Relaxed structures from a DFT study of the reaction NH2* + HCOOH → O2CH* + NH3 (surface group's replacement) on β-Si3N4(10-10) with 4.5 NH2 and 4.5 NH per nm²

They can include metastable forms and reference structures, such as a clean host or a free molecule. Learned potentials proposed many of the starting structures, and made any amorphous part.

A slab (CH29N53O2Si36), relaxed in r2SCAN+rVV10 with the first 48 atoms held:
121
Lattice="11.5584 0 0 -1.5723 11.451 0 0 0 25" pbc="T T F"
H 10.956 0.417 6
H 8.768 2.326 6
H 6.58 4.234 6
H 4.391 6.142 6
H 2.203 8.051 6
H 0.014 9.96 6
H 4.838 0.961 7.159
H 2.649 2.87 7.159
H 0.461 4.778 7.159
H 9.831 6.686 7.159
H 7.642 8.595 7.159
H 5.454 10.504 7.159
Si 10.872 0.317 7.477
Si 8.683 2.225 7.477
Si 6.495 4.134 7.477
Si 4.306 6.042 7.477
Si 2.118 7.951 7.477
Si -0.071 9.859 7.477
N 5.232 0.477 7.956
N 9.247 0.663 7.975
N 3.044 2.386 7.956
N 7.058 2.571 7.975
N 0.855 4.294 7.956
N 4.87 4.48 7.975
N 10.225 6.203 7.956
N 2.681 6.388 7.975
N 8.037 8.111 7.956
N 0.493 8.297 7.975
N 5.848 10.02 7.956
N 9.863 10.205 7.975
N 0.355 1.511 8.179
N 9.725 3.42 8.179
N 7.536 5.328 8.179
N 5.348 7.237 8.179
N 3.159 9.145 8.179
N 0.971 11.054 8.179
Si 1.998 1.186 8.629
Si -0.19 3.095 8.629
Si 9.18 5.004 8.629
Si 6.991 6.912 8.629
Si 4.802 8.82 8.629
Si 2.614 10.729 8.629
Si 6.138 1.516 8.997
Si 3.95 3.425 8.997
Si 1.761 5.333 8.997
Si -0.427 7.242 8.997
Si 8.943 9.15 8.997
Si 6.754 11.059 8.997
N 7.251 0.601 9.944
N 5.063 2.51 9.945
N 2.875 4.414 9.941
N 0.682 6.321 9.943
N 10.056 8.233 9.945
N 7.868 10.144 9.943
N 2.125 1.269 10.36
N -0.064 3.179 10.359
N 9.301 5.083 10.357
N 7.117 6.996 10.361
N 4.934 8.909 10.358
N 2.743 10.815 10.36
Si 3.255 0.367 11.311
Si 1.058 2.263 11.314
Si 10.427 4.169 11.312
Si 8.242 6.08 11.313
Si 6.054 7.992 11.314
Si 3.875 9.907 11.307
Si 7.383 0.742 11.669
Si 5.195 2.652 11.67
Si 3.006 4.548 11.664
Si 0.811 6.452 11.665
Si 10.181 8.373 11.668
Si 7.999 10.283 11.667
N 9.019 0.411 12.137
N 6.831 2.32 12.136
N 4.644 4.232 12.141
N 2.451 6.127 12.116
N 0.272 8.045 12.124
N 9.638 9.955 12.13
N 4.159 1.437 12.303
N 1.97 3.338 12.293
N -0.236 5.257 12.286
N 9.142 7.164 12.302
N 6.957 9.072 12.302
N 4.771 10.98 12.304
N 0.172 1.227 12.386
N 9.541 3.14 12.391
N 7.351 5.049 12.387
N 5.155 6.965 12.389
N 2.979 8.864 12.375
N 0.794 10.775 12.388
Si 3.515 7.276 12.834
Si 1.347 9.201 12.779
Si 10.098 1.559 12.855
Si 7.907 3.469 12.855
Si 5.72 5.386 12.86
Si -0.846 11.1 12.863
H 4.492 1.01 13.157
H 2.251 2.951 13.183
H 9.441 6.778 13.188
H 7.295 8.645 13.154
H 5.112 10.55 13.153
H -0.095 4.998 13.252
N 3.356 6.974 14.525
O 1.3 9.103 14.47
N 10.042 1.283 14.561
N 7.838 3.195 14.561
N 5.67 5.145 14.572
N -0.892 10.813 14.557
H 2.421 6.722 14.818
H 9.128 1.504 14.945
H 6.925 3.423 14.943
H 4.786 5.467 14.955
O 0.245 7.193 15.043
H 9.795 11.105 14.985
H 10.737 1.801 15.085
H 8.536 3.702 15.092
H 6.417 5.62 15.065
H -0.106 11.164 15.086
H 3.735 7.661 15.164
C 0.565 8.337 15.263
H 0.316 8.853 16.2
